Relaxed surfaces of C2N2O (Pbcn)

Miller indices refer to the conventional cell with roughly a = 7.5 Å, b = 4.5 Å, c = 4.0 Å. A slab's termination, or an adsorbate's site, needn't be the most stable one. Unless it was free, the lattice is the bulk crystal's, which may come from another functional.

A (100) slab (16 C, 16 N and 8 O atoms), relaxed in r2SCAN with the first 18 atoms held:
40
Lattice="4.0086 0 0 0 4.4609 0 0 0 27.7884" pbc="T T F"
C 1.275 0.696 11.474
C 3.28 3.765 11.474
N 2.706 0.602 11.659
N 0.701 3.859 11.659
N 0.701 1.629 12.437
N 2.706 2.832 12.437
C 3.28 1.535 12.622
C 1.275 2.926 12.622
O 3.006 0.971 13.894
O 1.002 3.49 13.894
C 2.733 1.535 15.166
C 0.729 2.926 15.166
N 1.303 1.629 15.351
N 3.307 2.832 15.351
N 3.307 0.602 16.129
N 1.303 3.859 16.129
C 0.729 0.696 16.314
C 2.733 3.765 16.314
O 2.946 1.102 6.44
C 2.756 1.465 7.57
N 1.303 1.675 8.005
N 3.4 2.879 8.012
C 0.701 2.854 8.148
N 1.377 3.913 8.625
N 3.333 0.631 8.762
C 0.725 0.702 8.894
C 2.787 3.817 8.921
O 1.017 1.244 10.204
O 2.969 3.215 10.203
O 1.04 1.246 17.585
O 2.991 3.217 17.585
C 1.222 0.644 18.867
C 3.283 3.759 18.895
N 0.676 3.83 19.026
N 2.632 0.547 19.163
C 3.307 1.606 19.64
N 0.608 1.582 19.776
N 2.705 2.786 19.784
C 1.253 2.996 20.219
O 1.062 3.359 21.348

A (100) slab (16 C, 16 N and 8 O atoms), relaxed in r2SCAN:
40
Lattice="4.0086 0 0 0 4.4609 0 0 0 27.0108" pbc="T T F"
N 3.409 0.518 6.444
N 1.404 3.943 6.444
C 0.649 0.373 6.917
C 2.654 4.088 6.917
O 0.952 1.228 7.951
O 2.956 3.233 7.951
C 1.278 0.705 9.243
C 3.282 3.756 9.243
N 2.707 0.601 9.427
N 0.703 3.86 9.427
N 0.705 1.632 10.202
N 2.709 2.829 10.202
C 3.284 1.533 10.388
C 1.279 2.928 10.388
O 3.014 0.97 11.66
O 1.009 3.491 11.66
C 2.74 1.534 12.932
C 0.735 2.927 12.932
N 1.309 1.629 13.116
N 3.313 2.832 13.116
N 3.313 0.602 13.895
N 1.309 3.859 13.895
C 0.735 0.696 14.079
C 2.74 3.765 14.079
O 1.009 1.26 15.35
O 3.014 3.201 15.35
C 1.279 0.697 16.623
C 3.284 3.764 16.623
N 2.709 0.599 16.809
N 0.705 3.862 16.809
N 0.703 1.629 17.584
N 2.707 2.832 17.584
C 3.282 1.526 17.768
C 1.278 2.935 17.768
O 2.956 1.003 19.06
O 0.952 3.458 19.06
C 2.654 1.857 20.094
C 0.649 2.604 20.094
N 1.404 1.712 20.567
N 3.409 2.749 20.567

A (211) slab (40 C, 40 N and 20 O atoms), relaxed in r2SCAN with the first 40 atoms held:
100
Lattice="5.9974 0 0 -0.6388 9.4914 0 0 0 25.5672" pbc="T T F"
O -0.372 8.494 10.539
N 3.596 6.56 10.615
C 4.003 1.931 10.764
N 1.361 6.128 11.149
C 5.663 0.102 11.203
C 1.629 1.579 11.201
N 5.255 5.018 11.286
N 2.977 1.158 11.427
O 1.392 2.933 11.549
C 2.71 5.996 11.608
C 2.649 9.241 11.639
O 4.605 2.812 11.699
N 3.02 4.586 11.821
N 0.743 0.727 11.961
C 4.369 4.166 12.047
C 0.335 5.643 12.044
N 3.998 9.108 12.098
C 1.994 3.814 12.483
N 1.763 8.677 12.632
O -0.267 6.742 12.709
N 0.916 4.686 12.935
O 2.946 6.621 12.858
C 1.324 0.058 13.084
N 4.679 4.255 13.469
C 2.344 7.72 13.523
C 4.308 9.197 13.52
N 2.575 3.145 13.606
N -0.341 8.776 13.747
O 4.71 1.06 13.869
C 0.03 4.122 13.928
O 1.926 0.939 14.018
C -0.03 7.367 13.959
N 0.341 2.713 14.14
N 3.422 8.345 14.281
C 1.689 2.293 14.367
C 3.653 3.77 14.364
N 1.318 7.235 14.418
C 5.312 1.94 14.803
O 3.051 4.869 15.028
N 5.081 6.803 14.952
O 2.737 0.734 5.516
C 1.786 0.091 5.629
N 0.081 8.996 5.587
N 4.246 7.744 5.956
C 5.39 8.119 6.341
C 3.407 6.83 6.559
N 2.088 7.334 6.642
O 3.674 5.674 6.79
O 4.058 2.819 7.196
N 0.011 7.697 7.622
C 1.393 7.327 7.692
O 5.854 0.937 8.135
N 1.576 3.005 8.08
C 4.377 3.053 8.31
C 0.644 3.815 8.603
C 5.156 7.473 8.688
N 3.941 7.869 8.655
N 5.377 3.803 8.809
C 2.161 2.356 9.048
N 1.816 7.007 9.001
O 1.374 4.818 9.226
C 0.045 1.179 9.282
N 3.459 2.537 9.464
N -0.39 6.41 9.525
C 3.027 7.555 9.64
C 1.033 6.08 9.718
N 1.325 1.548 9.803
N 5.073 1.031 10.321
O 2.501 8.677 10.33
C 4.761 5.97 10.432
C 3.916 7.393 15.135
N 4.243 2.841 15.246
O 0.179 4.686 15.237
N 1.993 2.323 15.764
C 1.646 7.283 15.849
C -0.348 5.808 15.927
N 3.069 6.953 16.042
N 5.856 1.335 16.104
C 3.273 2.692 16.285
O 1.305 8.545 16.341
C 1.157 1.515 16.519
N 0.864 6.356 16.566
N 3.939 0.069 16.758
N 4.736 5.494 16.912
C 3.52 5.89 16.879
C 2.674 0.056 16.964
C 4.938 0.818 17.257
O 3.461 2.934 17.433
N 1.742 0.867 17.488
N 2.668 5.666 17.945
C 1.287 6.036 17.875
O 5.257 1.053 18.371
O 5.003 7.689 18.777
N 0.591 6.028 18.925
C 5.27 6.533 19.008
C 3.287 5.244 19.226
N 4.43 5.619 19.611
C 1.532 3.78 19.938
N 2.598 4.367 19.98
O 0.581 3.137 20.051

A (011) slab (32 C, 32 N and 16 O atoms), relaxed in r2SCAN:
80
Lattice="5.9974 0 0 0 7.3842 0 0 0 25.3033" pbc="T T F"
O 2.626 0.1 6.537
N 1.062 5.907 6.534
O 5.985 1.094 6.737
C 2.198 6.322 6.997
N 4.901 5.747 7.222
C 2.645 1.175 7.486
N 3.671 1.848 7.494
C 0.19 5.701 7.494
C 0.224 1.238 7.9
N 2.804 5.687 8.053
C 4.168 5.741 8.278
N 1.562 1.331 8.356
O 1.723 3.613 8.612
C 4.199 2.435 8.684
O 4.7 3.564 8.655
N 0.658 5.629 8.789
N 5.293 1.301 8.958
C 1.917 4.952 8.995
C 1.841 2.349 9.397
N 4.563 5.912 9.562
N 3.144 2.254 9.868
C 5.935 6.018 9.946
O 3.045 0.006 10.311
C 5.806 1.202 10.275
N 2.447 5.186 10.294
N 0.876 2.196 10.477
C 3.547 6.102 10.54
O 0.374 7.28 10.467
C 3.394 1.287 10.87
N 0.246 5.085 11.01
N 4.76 1.38 11.298
C 1.607 4.94 11.436
C 1.417 2.395 11.806
O 4.699 3.612 11.807
N 4.124 5.834 11.808
N 2.511 1.459 12.011
O 1.941 3.69 11.997
C 5.229 4.902 12.003
C 5.033 2.347 12.352
N 1.912 5.898 12.502
N 0.386 2.205 12.801
C 3.262 6.039 12.951
C 3.066 1.21 13.301
N 5.784 5.152 13.293
O 0.357 7.382 13.307
N 4.171 2.142 13.495
C 0.881 6.087 13.497
O 3.596 7.304 13.496
C 0.691 1.248 13.867
N 3.535 5.072 14.005
N 2.052 1.393 14.293
C 4.901 4.979 14.433
C 4.748 2.41 14.764
O 1.924 3.588 14.836
N 1.422 5.888 14.826
N 5.849 1.494 15.009
O 5.25 3.699 14.992
C 2.49 4.894 15.028
C 2.36 2.326 15.358
N 5.151 5.947 15.436
N 3.732 2.22 15.742
C 0.457 6.041 15.906
C 0.381 1.26 16.308
N 3.003 4.993 16.345
N 1.64 1.937 16.514
C 4.096 6.127 16.619
O 3.595 7.256 16.648
O 0.575 7.306 16.691
N 0.736 5.023 16.947
C 4.127 2.049 17.025
N 5.491 1.995 17.25
C 2.074 4.93 17.403
C 2.107 2.009 17.809
C 5.65 4.867 17.817
N 4.624 5.54 17.809
N 3.394 2.055 18.082
C 0.1 2.63 18.306
O 2.31 4.787 18.566
N 1.236 2.215 18.769
O 5.669 3.792 18.766

A (210) slab (32 C, 32 N and 16 O atoms), relaxed in r2SCAN with the first 28 atoms held:
80
Lattice="4.0086 0 0 0 11.5813 0 0 0 24.3412" pbc="T T F"
N 3.307 3.607 10.121
C 3.28 10.234 10.574
O 3.006 6.539 10.657
N 2.706 8.902 10.721
O 1.002 0.97 10.84
N 0.701 10.189 10.776
C 1.275 8.856 10.923
N 1.303 3.902 11.376
C 2.733 3.712 11.458
N 2.706 11.116 11.544
C 1.275 11.306 11.461
C 2.733 6.162 11.996
O 3.006 2.467 12.079
N 3.307 4.829 12.143
N 1.303 6.116 12.199
C 0.729 4.784 12.345
O 1.002 8.479 12.262
N 0.701 11.411 12.798
C 0.729 7.234 12.883
C 3.28 11.221 12.88
N 3.307 7.043 12.966
C 3.28 2.089 13.418
O 3.006 9.976 13.501
N 2.706 0.757 13.565
N 0.701 2.044 13.621
O 1.002 4.407 13.684
C 1.275 0.711 13.767
N 1.303 7.339 14.22
N 2.257 8.835 5.74
O 1.113 0.721 5.961
N 0.665 5.069 6.276
O 2.878 3.693 6.465
C 3.389 4.752 6.527
C 1.668 9.055 6.714
C 0.542 0.52 6.98
C 1.234 5.927 7.016
N 2.607 5.97 7.022
N 3.275 0.189 7.161
C 3.241 6.831 7.829
N 0.575 6.866 7.808
O 1.05 9.143 7.846
C 2.708 0.54 8.261
N 1.335 0.572 8.346
C 1.234 7.893 8.624
N 2.633 7.615 8.703
N 3.375 1.494 9.118
O 0.969 4.932 9.258
O 3.003 10.564 9.325
C 0.781 1.321 9.417
N 1.395 2.642 9.387
C 2.721 2.583 9.489
N 0.664 8 9.909
C 0.763 3.925 9.968
C 3.259 7.8 10.107
C 1.255 3.145 14.234
N 2.669 2.946 14.432
C 2.768 7.021 14.374
C 0.716 8.363 14.852
C 2.786 9.625 14.924
O 0.998 0.381 15.017
N 3.399 8.303 14.954
O 2.974 6.014 15.084
N 1.37 9.452 15.223
N 0.629 3.33 15.639
C 3.239 3.053 15.717
N 3.339 10.374 15.995
C 0.704 10.405 16.08
O 3.054 1.802 16.495
C 1.237 4.115 16.512
N 2.579 4.079 16.533
N 1.271 10.756 17.18
N 0.602 4.975 17.319
C 3.238 5.018 17.325
C 2.546 10.425 17.362
C 3.673 1.891 17.628
C 1.385 6.193 17.815
O 0.874 7.253 17.876
N 2.669 5.877 18.065
O 3.117 10.224 18.38
N 0.253 2.111 18.602
